Relaxed surfaces of O3Ti6Hg2 (P-3m1)

Miller indices refer to the conventional cell with roughly a = 3.0 Å, c = 19.4 Å. A slab's termination, or an adsorbate's site, needn't be the most stable one. Unless it was free, the lattice is the bulk crystal's, which may come from another functional.

A (0001) slab (4 Hg, 6 O and 12 Ti atoms), relaxed in r2SCAN:
22
Lattice="2.9916 0 0 0 5.1824 0 0 0 31.4228" pbc="T T F"
Hg 0 1.731 7.368
Hg 1.496 4.322 7.368
Ti 1.496 0.866 9.727
Ti 0 3.458 9.727
O 0 0.003 10.958
O 1.496 2.594 10.958
Ti 0 1.73 12.193
Ti 1.496 4.321 12.193
Ti 1.496 0.866 14.444
Ti 0 3.457 14.444
O 0 0.002 15.711
O 1.496 2.593 15.711
Ti 0 1.73 16.979
Ti 1.496 4.321 16.979
Ti 1.496 0.865 19.23
Ti 0 3.456 19.23
O 0 0.002 20.465
O 1.496 2.593 20.465
Ti 0 1.729 21.696
Ti 1.496 4.32 21.696
Hg 1.496 0.864 24.055
Hg 0 3.455 24.055
